Relaxed structures: Ta3Pt on amorphous HfO2

The learned potential PET-MAD made the oxide and the electrode by melting and quenching. DFT then relaxed the atoms toward forces of 0.1 eV/Å.

A periodic stack of oxide and electrode (Hf42O84Pt18Ta52), relaxed in r2SCAN:
196
Lattice="10.5 0 0 0 10.5 0 0 0 26.6204" pbc="T T T"
Hf 8.586 0.77 0.137
Hf 5.306 0.265 0.22
O 10.383 10.334 0.218
Hf 6.999 7.037 0.359
O 7.213 9.752 0.644
O 2.672 7.01 0.983
O 0.001 7.874 0.956
O 1.342 2.138 1.098
O 5.409 5.718 1.389
O 4.514 9.383 1.365
O 0.602 4.529 1.612
O 1.925 9.804 1.647
O 3.33 4.239 1.677
O 8.44 6.267 1.665
O 5.948 1.069 2.068
Hf 10.381 6.27 2.156
Hf 10.458 9.577 2.195
O 8.924 0.599 2.256
O 6.584 7.876 2.298
Hf 3.192 8.432 2.427
Hf 7.181 9.789 2.744
Hf 1.868 3.188 2.791
Hf 4.586 5.016 3.095
O 8.946 8.547 3.128
O 1.181 7.521 3.252
O 2.916 1.561 3.635
Hf 7.76 6.846 3.587
Hf 4.906 1.313 3.748
O 0.526 0.151 3.849
O 5.422 3.267 3.823
O 9.456 5.682 3.885
O 3.919 6.909 3.898
O 0.327 3.085 4.122
O 5.59 9.916 4.064
O 6.295 5.597 4.204
O 2.874 4.374 4.259
Hf 9.501 1.352 4.427
O 2.838 9.314 4.376
O 8.007 0.072 4.627
O 8.396 2.99 4.837
Hf 1.915 7.562 5.142
O 6.995 7.912 5.166
Hf 1.93 0.47 5.353
Hf 9.854 4.549 5.502
O 5.887 1.449 5.572
Hf 6.576 3.383 5.605
Hf 5.251 6.859 5.621
O 0.148 6.742 5.836
Hf 6.589 9.937 5.966
O 0.015 1.064 6.235
O 5.079 4.752 6.247
O 2.98 2.102 6.295
Hf 2.966 4.155 6.319
O 1.232 9.119 6.312
O 8.001 4.819 6.377
O 2.968 6.326 6.354
O 5.003 8.682 6.511
O 1.005 4.139 6.628
O 8.3 9.315 7.126
Hf 9.993 8.131 7.173
Ta 2.437 9.457 8.085
Ta 5.517 5.289 8.219
Ta 0.225 0.879 8.31
Ta 2.878 1.677 8.342
Ta 8.188 4.32 8.305
Ta 5.231 8.131 8.447
Pt 6.55 2.161 8.619
Ta 0.416 3.77 8.609
Ta 2.879 6.724 8.556
Ta 7.787 10.161 8.921
Pt 10.118 6.179 9.08
Pt 3.454 4.031 9.346
Ta 4.942 0.107 9.54
Ta 7.544 6.481 9.755
Ta 0.68 8.451 9.822
Ta 8.932 2.185 10.074
Ta 6.339 3.906 10.568
Pt 4.841 6.218 10.724
Ta 1.89 0.267 10.755
Ta 1.769 5.673 10.811
Ta 3.542 8.468 10.788
Ta 6.748 8.652 11.031
Ta 9.38 10.239 11.113
Ta 1.257 2.902 11.153
Ta 4.138 1.895 11.307
Ta 9.221 4.599 11.46
Pt 9.374 7.35 11.559
Ta 6.81 0.65 11.996
Ta 3.991 4.281 12.445
Pt 1.541 7.894 12.392
Ta 6.804 6.085 12.759
Pt 7.01 3.235 12.917
Ta 9.3 1.754 13.149
Ta 3.426 10.084 13.188
Pt 0.715 10.387 13.194
Ta 1.476 5.277 13.42
Pt 2.223 2.334 13.541
Ta 3.938 6.889 13.48
Pt 5.778 8.871 13.451
Ta 8.704 8.973 13.615
Pt 9.566 6.515 14.097
Ta 4.836 1.762 14.318
Pt 10.391 3.512 14.667
Ta 5.567 4.439 14.864
Ta 1.4 8.358 14.971
Pt 9.702 0.277 15.412
Ta 6.954 10.196 15.392
Ta 7.722 2.361 15.537
Ta 6.271 7.23 15.568
Ta 2.013 0.676 15.655
Ta 8.246 5.122 15.849
Ta 4.062 9.133 15.817
Ta 2.792 3.469 15.973
Pt 3.454 6.227 15.954
Ta 0.748 5.777 16.1
Ta 9.059 8.054 16.555
Ta 5.429 1.671 16.896
Ta 10.388 3.069 17.263
Pt 5.405 4.931 17.543
Ta 1.835 7.967 17.621
Ta 8.496 0.567 17.831
Pt 6.372 9.239 17.769
Pt 0.484 10.205 17.79
Pt 3.72 10.351 18.019
Ta 7.59 3.529 18.18
Ta 9.744 5.689 18.246
Ta 2.228 5.045 18.44
Ta 7.257 6.739 18.429
Ta 4.534 7.339 18.442
Ta 1.956 1.715 18.537
Hf 4.761 3.527 19.716
O 8.333 0.235 19.841
O 6.82 2.817 19.912
Hf 6.27 0.647 19.996
O 0.315 5.576 20.048
O 4.297 1.617 20.224
O 3.137 4.674 20.245
O 1.357 1.709 20.408
O 7.388 7.149 20.389
O 4.66 7.155 20.421
Hf 0.1 3.512 20.532
Hf 10.236 0.151 20.694
O 1.664 9.732 21.022
Hf 9.187 6.476 21.168
O 5.148 9.805 21.191
O 9.505 2.016 21.389
O 5.522 4.383 21.445
O 8.784 4.457 21.36
O 9.932 8.473 21.528
Hf 3.327 0.247 21.585
Hf 6.199 8.091 21.704
Hf 3.992 5.736 21.843
O 6.669 1.345 21.901
Hf 7.226 3.321 22.042
O 2.188 6.533 22.288
O 0.911 3.551 22.444
Hf 1.328 8.315 22.45
O 10.233 0.094 22.843
O 7.256 9.506 22.753
O 8.014 7.108 22.851
O 10.317 6.174 22.977
O 5.023 7.171 23.033
O 3.121 9.139 22.987
O 3.213 1.455 23.097
O 3.363 4.425 23.279
Hf 10.202 2.121 23.413
O 7.349 4.626 23.676
Hf 8.983 8.916 23.691
Hf 6.759 0.689 23.842
O 8.193 2.281 23.762
Hf 1.414 5.116 23.799
O 5.673 2.535 23.869
O 0.446 8.408 24.286
Hf 8.792 5.874 24.418
Hf 3.76 2.81 24.477
O 10.084 3.98 24.495
Hf 4.135 8.303 24.61
O 5.384 9.922 24.894
O 8.446 10.452 24.86
O 2.779 6.643 24.975
O 0.862 1.745 25.118
Hf 6.955 3.519 25.346
O 8.325 7.664 25.355
O 2.275 4.053 25.557
O 0.29 5.891 25.682
O 2.62 9.261 25.697
O 5.025 4.055 25.76
O 5.205 7.13 25.931
O 6.722 1.534 25.981
Hf 1.278 7.675 26.05
O 7.614 5.276 26.089
O 3.704 1.388 26.156
Hf 0.376 3.56 26.391
Hf 1.824 0.546 26.496
O 8.977 2.737 26.585
Hf 3.874 5.507 26.618

A periodic stack of oxide and electrode (Hf42O84Pt18Ta52), relaxed in r2SCAN:
196
Lattice="10.5 0 0 0 10.5 0 0 0 25.9474" pbc="T T T"
Hf 7.781 0.131 0.184
O 4.926 1.171 0.296
O 9.528 8.062 0.308
O 7.495 2.091 0.476
O 1.228 5.738 0.913
Hf 2.733 7.418 0.861
O 4.036 9.052 0.968
O 4.228 3.379 1.324
O 9.944 3.255 1.409
O 9.442 10.456 1.419
O 6.457 4.231 1.566
O 2.596 1.12 1.676
O 4.441 6.59 1.707
O 7.268 6.888 1.672
Hf 0.461 1.421 1.812
Hf 5.773 8.341 1.777
O 6.72 10.14 2.041
Hf 4.457 1.53 2.306
Hf 7.954 3.072 2.305
O 1.711 8.287 2.343
Hf 10.208 8.631 2.282
Hf 0.215 4.804 2.545
Hf 4.742 4.82 2.66
O 9.822 6.668 2.672
O 6.476 1.909 3.183
O 0.697 0.004 3.339
O 8.689 4.644 3.33
O 2.636 5.182 3.258
O 9.063 1.646 3.372
O 0.967 2.808 3.379
O 3.963 0.087 3.702
Hf 7.917 6.604 3.663
O 8.708 8.77 3.683
Hf 7.596 0.208 3.805
O 6.209 8.018 3.791
O 4.116 2.975 3.884
O 6.06 5.281 4.171
Hf 2.278 9.636 4.407
O 0.628 4.952 4.644
O 3.487 7.908 4.638
O 0.757 8.058 4.649
Hf 2.344 3.524 4.703
Hf 2.049 6.528 4.8
Hf 0.019 1.358 4.973
O 6.117 10.493 5.173
O 2.308 1.593 5.283
O 8.927 0.148 5.392
Hf 5.257 8.617 5.549
Hf 4.46 1.204 5.576
O 8.818 6.794 5.554
O 3.348 5.072 5.826
O 9.63 2.928 5.923
Hf 9.673 8.81 5.88
O 0.9 10.122 5.919
Hf 5.625 4.859 6.237
O 3.632 9.89 6.187
O 5.335 2.828 6.362
Hf 9.888 4.945 6.423
O 5.954 6.92 6.456
O 1.142 6.319 6.649
O 7.714 4.9 6.804
Ta 8.109 6.901 7.718
Pt 7.066 9.615 7.65
Ta 1.104 0.309 7.84
Ta 9.547 2.103 7.78
Ta 2.487 5.145 7.796
Ta 3.989 10.046 8.283
Ta 5.21 2.194 8.391
Ta 0.418 7.232 8.393
Ta 5.41 7.444 8.438
Pt 1.329 3.03 8.568
Ta 7.668 3.883 8.598
Pt 4.925 4.906 8.803
Ta 9.345 9.716 8.952
Pt 3.01 7.159 9.299
Pt 7.508 1.303 9.379
Ta 10.059 4.718 9.669
Ta 2.967 1.653 10
Ta 6.76 8.793 10.17
Ta 1.491 9.261 10.174
Pt 2.906 4.425 10.438
Ta 7.268 5.826 10.417
Pt 9.386 7.443 10.418
Ta 0.05 1.181 10.589
Pt 4.024 9.204 10.892
Ta 5.46 0.858 11.097
Ta 5.511 3.561 11.076
Ta 8.399 3.048 11.529
Ta 1.464 6.373 11.481
Ta 4.743 6.659 11.493
Ta 8.07 10.408 11.758
Ta 0.886 3.466 12.19
Ta 2.151 0.352 12.534
Ta 9.419 5.669 12.461
Ta 10.4 8.793 12.549
Pt 7.416 7.669 12.747
Pt 4.067 2.066 13.084
Ta 6.729 4.931 13.139
Ta 3.509 4.646 13.223
Ta 5.491 9.417 13.197
Ta 2.696 8.105 13.296
Ta 9.895 1.209 13.384
Ta 6.936 1.852 13.646
Ta 1.097 5.748 14.273
Ta 9.176 3.713 14.453
Ta 4.784 6.776 14.472
Ta 8.394 9.596 14.482
Ta 1.691 2.394 14.617
Ta 0.866 9.785 14.953
Ta 8.727 6.559 15.102
Ta 3.465 10.288 15.306
Pt 5.998 0.262 15.498
Ta 4.57 2.603 15.623
Ta 6.53 4.928 15.939
Pt 3.437 4.868 15.98
Ta 6.412 8.078 16.044
Ta 2.481 7.53 16.188
Ta 9.845 1.24 16.332
Pt 0.78 3.952 16.49
Pt 7.314 2.312 16.643
Pt 9.484 8.876 16.838
Pt 0.141 6.504 16.893
Ta 2.137 1.699 17.217
Ta 8.963 4.237 17.439
Pt 4.146 9.217 17.577
Ta 7.434 10.07 17.558
Ta 4.803 6.654 17.777
Ta 1.379 9.75 17.775
Ta 7.723 6.595 18.002
Pt 5.003 1.28 18.12
Ta 5.51 3.843 18.198
O 9.034 3.022 19.178
O 4.417 5.107 19.195
O 1.909 2.337 19.272
Hf 7.535 1.609 19.53
O 7.479 9.961 19.559
O 4.806 7.51 19.725
O 1.522 10.217 19.772
O 6.545 3.551 19.978
Hf 3.315 0.994 20.123
O 1.966 5.945 20.101
O 7.656 6.677 20.062
Hf 5.588 9.308 20.136
Hf 0.268 2.566 20.325
Hf 8.309 4.722 20.41
O 10.378 4.511 20.606
Hf 3.712 6.205 20.792
O 10.01 7.831 20.788
O 9.654 0.96 21.036
O 4.079 9.979 21.117
Hf 0.388 9.573 21.297
O 6.662 1.136 21.408
Hf 0.646 6.21 21.524
O 3.992 2.181 21.661
O 1.912 8.022 21.653
O 8.175 3.124 21.772
Hf 8.251 7.675 21.821
Hf 5.837 3.041 21.856
O 4.191 4.581 22.005
O 6.447 8.597 21.971
O 1.246 2.293 22.117
O 9.02 5.765 22.234
O 6.581 5.04 22.444
O 9.08 9.499 22.432
O 4.216 7.144 22.685
Hf 8.19 1.068 22.799
O 1.748 5.106 22.842
Hf 2.817 3.27 23.055
O 1.025 9.979 23.225
Hf 2.587 8.156 23.545
Hf 8.235 4.224 23.604
O 6.668 2.658 23.721
Hf 5.079 5.58 23.723
O 0.55 7.207 23.658
O 9.37 2.538 23.8
Hf 5.902 8.905 23.921
O 8.246 7.776 23.951
O 6.915 0.104 24.14
Hf 0.619 1.539 24.097
O 2.778 1.483 24.187
O 4.028 9.487 24.194
Hf 10.066 8.827 24.447
O 4.309 3.871 24.483
O 1.268 3.466 24.648
O 9.335 0.232 24.66
O 5.842 7.064 24.807
Hf 0.942 5.407 24.855
O 2.863 6.523 24.905
O 6.836 4.864 25.034
O 9.365 5.378 24.995
O 1.782 8.842 25.465
Hf 3.038 0.204 25.732
Hf 7.798 6.732 25.66
Hf 5.739 3.115 25.814
O 0.995 0.833 25.903
O 6.817 8.825 25.932

A periodic stack of oxide and electrode (Hf42O84Pt18Ta52), relaxed in r2SCAN:
196
Lattice="10.5 0 0 0 10.5 0 0 0 25.4461" pbc="T T T"
Hf 3.14 6.59 0.077
O 1.047 0.191 0.157
Hf 1.085 4.057 0.261
O 6.321 0.201 0.487
O 9.724 5.26 0.465
O 8.638 7.464 0.719
O 7.072 5.14 0.883
Hf 7.212 8.958 0.947
O 7.977 2.079 1.232
O 10.37 2.742 1.19
Hf 0.077 7.276 1.242
O 1.625 5.784 1.379
O 2.757 8.182 1.448
O 4.937 2.311 1.47
O 4.359 5.752 1.535
O 3.475 0.023 1.728
Hf 10.391 0.739 1.716
Hf 8.71 3.984 1.672
O 2.56 3.375 1.831
O 5.625 8.116 1.934
O 10.145 9.228 2.036
Hf 6.434 1.222 2.307
Hf 6.181 6.183 2.419
O 7.662 10.05 2.633
Hf 3.292 1.738 2.847
O 1.338 1.03 2.923
Hf 3.88 8.879 3.044
O 9.875 4.584 3.087
Hf 3.165 4.979 3.14
O 7.316 4.55 3.301
O 7.817 7.251 3.331
O 10.388 7.177 3.363
O 4.989 0.348 3.574
O 2.938 6.951 3.724
Hf 9.01 8.986 3.842
O 4.327 3.36 3.908
O 5.106 5.677 4.025
O 9.647 0.621 4.103
O 7.129 2.06 4.172
Hf 8.894 5.757 4.304
O 2.349 9.365 4.33
O 5.078 8.478 4.72
O 2.768 1.547 4.808
Hf 1.386 7.554 4.797
O 2.035 4.447 4.856
Hf 6.139 3.889 4.95
Hf 1.135 0.389 5.109
O 0.033 9.03 5.265
Hf 8.803 1.967 5.413
O 7.586 9.209 5.354
Hf 5.868 10.347 5.411
O 8.988 4.011 5.51
O 7.079 5.852 5.596
O 10.434 6.214 5.665
O 5.216 2.042 5.928
Hf 5.282 6.821 5.928
O 0.307 2.224 6.011
Hf 3.343 3.054 6.008
O 4.648 4.758 6.256
Hf 0.413 4.331 6.357
O 2.002 7.215 6.768
O 6.902 3.751 7.083
Ta 7.839 8.67 7.336
O 2.206 4.098 7.442
Pt 8.139 0.78 7.637
Ta 7.821 5.838 7.614
Ta 10.349 7.237 7.583
Pt 4.861 9.561 7.746
Pt 2.373 0.756 7.818
Ta 5.487 1.692 7.912
Ta 2.437 8.702 8.131
Ta 0.117 1.888 8.27
Ta 5.351 4.54 8.277
Ta 2.537 5.952 8.596
Ta 8.024 3.154 8.837
Ta 5.719 7.297 8.896
Ta 10.143 9.697 8.892
Ta 2.898 3.121 9.252
Ta 10.117 5.051 9.348
Ta 8.606 7.621 9.921
Ta 6.623 9.846 9.899
Pt 4.156 0.723 9.982
Ta 7.164 5.355 10.412
Ta 1.024 7.522 10.402
Ta 3.778 8.498 10.53
Ta 8.898 0.922 10.56
Ta 5.935 2.73 10.59
Ta 1.591 0.335 10.721
Ta 4.287 5.444 10.679
Ta 0.295 2.859 10.991
Ta 1.818 4.946 11.574
Ta 6.051 7.812 11.812
Pt 8.275 3.451 11.939
Ta 3.682 2.66 12.071
Ta 9.739 5.806 12.081
Ta 9.939 9.166 12.084
Ta 4.769 0.011 12.56
Pt 2.169 8.984 12.555
Pt 7.405 10.173 12.579
Pt 5.831 4.82 12.716
Pt 3.747 6.744 12.971
Ta 9.396 1.429 13.229
Pt 8.17 7.431 13.209
Pt 1.504 2.265 13.374
Ta 6.399 2.218 13.633
Ta 1.184 6.901 13.887
Ta 0.003 4.285 14.339
Ta 1.036 -0.001 14.416
Ta 2.773 4.329 14.461
Ta 7.807 4.455 14.583
Ta 5.982 6.951 14.651
Ta 3.642 9.079 14.81
Ta 3.97 1.529 14.893
Pt 9.105 9.419 14.852
Ta 6.455 10.3 15.121
Pt 5.189 4.222 15.394
Ta 9.275 6.696 15.576
Pt 3.516 6.595 15.732
Ta 8.796 1.674 15.76
Pt 1.188 8.153 16.173
Ta 0.965 2.508 16.366
Pt 2.283 0.26 16.761
Ta 1.397 5.52 16.788
Pt 7.546 8.242 16.927
Ta 6.585 2.685 17.025
Ta 9.279 4.328 17.104
Ta 6.842 5.63 17.052
Ta 4.947 8.39 17.144
Pt 4.822 0.501 17.344
Ta 3.448 3.156 17.257
Ta 10.266 10.134 17.375
Ta 7.329 10.416 18.087
O 2.906 4.888 18.221
Ta 9.35 1.878 18.55
O 3.993 7.533 18.71
O 0.77 5.99 18.765
O 6.444 5.996 19.043
O 0.809 9.65 19.089
O 7.025 2.104 19.164
O 9.518 3.945 19.204
O 2.767 2.627 19.458
Hf 1.222 4.094 19.513
Hf 4.745 2 19.642
Hf 4.353 5.594 19.567
Hf 7.482 4.233 19.684
Hf 0.602 7.717 19.737
Hf 1.288 0.977 19.895
O 7.04 9.835 20
Hf 7.409 7.617 20.109
O 9.252 8.128 20.061
Hf 4.023 8.914 20.239
O 3.477 0.395 20.363
O 9.739 1.183 20.559
O 5.481 4.09 20.602
O 2.874 5.097 20.815
O 8.21 5.747 20.917
O 2.228 8.411 20.928
Hf 7.724 1.06 21.01
O 5.013 7.15 20.963
O 5.545 1.541 21.541
O 7.747 3.062 21.498
O 0.658 4.025 21.487
O 0.459 6.766 21.599
O 1.791 1.378 21.968
O 7.132 8.12 22.055
O 4.632 9.416 22.17
Hf 9.692 5.227 22.316
Hf 3.779 0.762 22.458
Hf 6.184 3.788 22.618
Hf 2.416 4.576 22.731
O 7.631 0.25 22.86
O 4.026 3.199 22.924
Hf 1.389 8.02 22.909
O 10.37 9.518 22.899
Hf 5.301 7.627 23.007
O 2.967 6.574 23.215
Hf 8.506 8.908 23.356
O 2.333 9.823 23.41
O 8.193 4.487 23.534
O 5.912 5.678 23.453
O 9.235 6.962 23.498
Hf 0.721 0.932 23.662
O 0.721 4.928 23.833
O 9.528 1.821 24.077
O 6.138 2.656 24.318
O 3.979 0.829 24.521
O 1.896 2.503 24.522
O 6.824 7.97 24.508
Hf 7.698 1.289 24.673
Hf 7.796 6.062 24.693
O 4.202 8.185 24.739
O 3.122 4.617 24.896
O 1.266 7.776 24.983
Hf 4.088 2.751 25.073
O 8.611 9.961 25.138
Hf 2.9 9.68 25.443

A periodic stack of oxide and electrode (Hf42O84Pt18Ta52), relaxed in r2SCAN:
196
Lattice="10.5 0 0 0 10.5 0 0 0 26.3733" pbc="T T T"
O 9.169 8.478 0.089
O 9.696 0.553 0.159
Hf 5.695 4.541 0.209
O 4.831 0.576 0.45
Hf 7.551 7.31 0.781
Hf 3.655 7.545 0.856
Hf 3.427 2.105 0.953
O 9.39 6.203 1.139
O 7.342 10.481 1.144
O 1.704 1.099 1.31
O 9.155 3.22 1.262
O 1.766 6.704 1.276
O 4.258 5.591 1.408
O 0.749 9.306 1.503
O 5.649 7.954 1.573
O 3.356 9.222 1.805
Hf 7.435 2.165 1.854
O 5.492 3.077 1.866
O 6.994 5.549 1.883
Hf 9.328 9.741 2.023
Hf 5.358 10.049 2.122
O 3.03 3.418 2.545
Hf 9.168 4.865 2.646
O 8.198 8.174 2.61
Hf 2.445 5.338 2.658
O 3.77 0.964 2.85
O 8.963 1.071 2.829
O 0.602 4.332 2.858
Hf 1.915 10.238 3.003
Hf 5.526 6.057 3.225
O 6.3 1.092 3.277
O 3.745 7.008 3.375
O 7.744 3.521 3.505
Hf 4.705 2.595 3.806
O 10.475 9.604 3.802
O 1.152 1.344 4.091
O 9.48 6.177 4.129
O 5.217 9.527 4.064
O 5.01 4.569 4.397
Hf 1.274 3.304 4.608
O 2.255 5.181 4.593
O 6.326 7.197 4.611
Hf 8.244 7.678 4.643
Hf 9.699 0.835 4.696
O 2.427 9.128 4.814
O 8.058 9.721 4.761
O 9.813 2.989 5.104
O 3.214 2.811 5.207
Hf 4.207 8.201 5.242
Hf 6.423 0.212 5.298
O 5.907 2.216 5.454
Hf 7.709 3.287 5.649
O 8.076 5.204 6.03
O 8.143 1.275 6.082
Hf 3.523 4.668 6.164
O 4.098 6.52 6.172
Hf 1.071 8.937 6.339
O 10.381 0.039 6.442
O 9.221 7.802 6.431
O 5.431 9.377 6.526
O 1.358 4.222 6.607
Hf 10.009 5.479 6.673
O 1.046 6.951 6.753
Ta 9.069 0.615 7.918
Pt 6.873 4.557 8.107
Ta 9.062 8.143 8.369
Pt 9.225 3.092 8.475
Pt 2.501 9.433 8.508
Ta 5.043 9.524 8.454
Pt 3.646 1.854 8.683
Ta 1.622 4.213 8.673
Ta 1.224 7.089 8.805
Pt 4.071 6.969 9.224
Ta 1.017 1.646 9.35
Ta 4.657 4.204 9.282
Pt 9.202 5.693 9.302
Ta 6.228 1.54 9.443
Ta 6.836 6.875 9.738
Ta 7.521 9.731 9.759
Ta 0.246 9.669 9.996
Pt 9.076 1.389 10.703
Ta 7.17 3.833 10.696
Ta 3.175 0.489 10.88
Ta 10.26 3.836 10.878
Pt 2.127 5.635 11.073
Ta 2.901 8.164 11.246
Ta 2.657 3.115 11.296
Ta 5.404 9.297 11.322
Ta 10.393 7.188 11.398
Ta 4.998 5.719 11.52
Pt 6.675 1.133 12.022
Pt 7.433 7.805 12.176
Ta 8.439 5.531 12.438
Ta 8.943 9.896 12.44
Ta 0.682 1.55 12.544
Ta 4.96 2.923 12.584
Pt 1.051 9.421 12.626
Ta 8.578 2.77 13.155
Ta 0.733 4.594 13.22
Ta 4.936 7.531 13.495
Ta 3.686 10.28 13.477
Pt 3.464 4.99 13.686
Ta 2.294 7.469 14.018
Pt 6.523 9.688 13.964
Ta 6.324 4.724 14.15
Ta 2.694 2.385 14.447
Ta 10.105 7.56 14.443
Ta 5.83 1.568 14.809
Pt 9.07 0.229 14.859
Pt 9.152 4.951 14.955
Ta 7.298 7.395 15.168
Ta 1.356 10.32 15.195
Ta 0.023 2.56 15.292
Ta 1.543 5.011 15.778
Pt 7.975 2.646 15.931
Ta 4.3 9.102 15.878
Ta 4.464 6.379 16.1
Ta 4.334 3.735 16.336
Ta 1.704 7.695 16.71
Ta 6.978 10.366 16.693
Ta 7.12 4.981 16.816
Ta 9.662 9.113 16.918
Ta 4.154 1.038 17.015
Pt 9.313 6.62 17.133
Ta 1.74 2.343 17.429
Ta 9.516 1.14 17.738
Ta 6.703 7.642 17.723
Pt 6.213 2.326 17.924
Ta 10.308 4.353 17.88
Ta 1.785 9.979 17.993
Ta 2.662 5.463 18.231
Ta 4.014 7.962 18.488
Ta 5.297 5.325 18.725
O 0.932 3.014 19.313
O 0.771 5.534 19.41
O 9.298 1.02 19.747
Hf 0.388 7.654 19.824
O 1.265 9.534 19.877
Hf 0.864 1.045 20.321
Hf 7.267 1.434 20.257
O 7.482 3.407 20.363
O 4.167 8.405 20.507
O 5.296 1.339 20.826
O 5.499 5.5 20.772
O 9.324 8.143 20.943
O 2.951 4.408 21.025
O 6.845 9.81 20.974
Hf 0.8 4.303 21.116
Hf 3.62 6.431 21.081
O 2.709 1.349 21.254
O 9.438 5.164 21.544
O 1.629 7.035 21.547
Hf 4.859 9.974 21.643
O 0.088 2.519 21.745
Hf 4.133 2.797 21.699
Hf 7.242 4.809 21.678
O 0.626 0.08 22.216
Hf 7.901 8.643 22.18
O 7.791 1.637 22.372
O 5.75 3.56 22.678
O 7.152 6.833 22.738
Hf 9.659 1.209 23.011
O 3.881 6.825 23.03
O 1.087 4.686 23.136
O 2.979 9.39 23.069
O 4.496 0.886 23.179
O 5.726 9.005 23.207
Hf 2.293 0.83 23.263
O 2.969 2.885 23.357
O 7.942 4.384 23.551
Hf 9.761 5.35 23.579
Hf 2.019 7.641 23.576
O 8.773 9.837 23.588
Hf 6.984 2.623 24.079
O 10.323 7.158 24.054
Hf 5.664 7.094 24.295
O 0.678 1.266 24.537
O 8.965 2.279 24.607
O 6.594 0.732 24.806
Hf 2.833 4.327 24.767
Hf 4.808 10.221 24.889
O 4.646 5.407 24.962
O 2.1 6.219 25.117
O 2.922 0.487 25.274
O 4.23 8.241 25.424
O 1.383 8.604 25.365
O 10.163 4.818 25.495
O 6.768 8.581 25.51
Hf 8.082 10.092 25.53
O 6.859 6.071 25.699
O 4.249 3.231 25.861
Hf 10.277 2.877 26.064
O 6.975 3.073 26.129
O 1.778 3.326 26.192
Hf 0.301 6.905 26.182
Hf 1.139 10.406 26.158
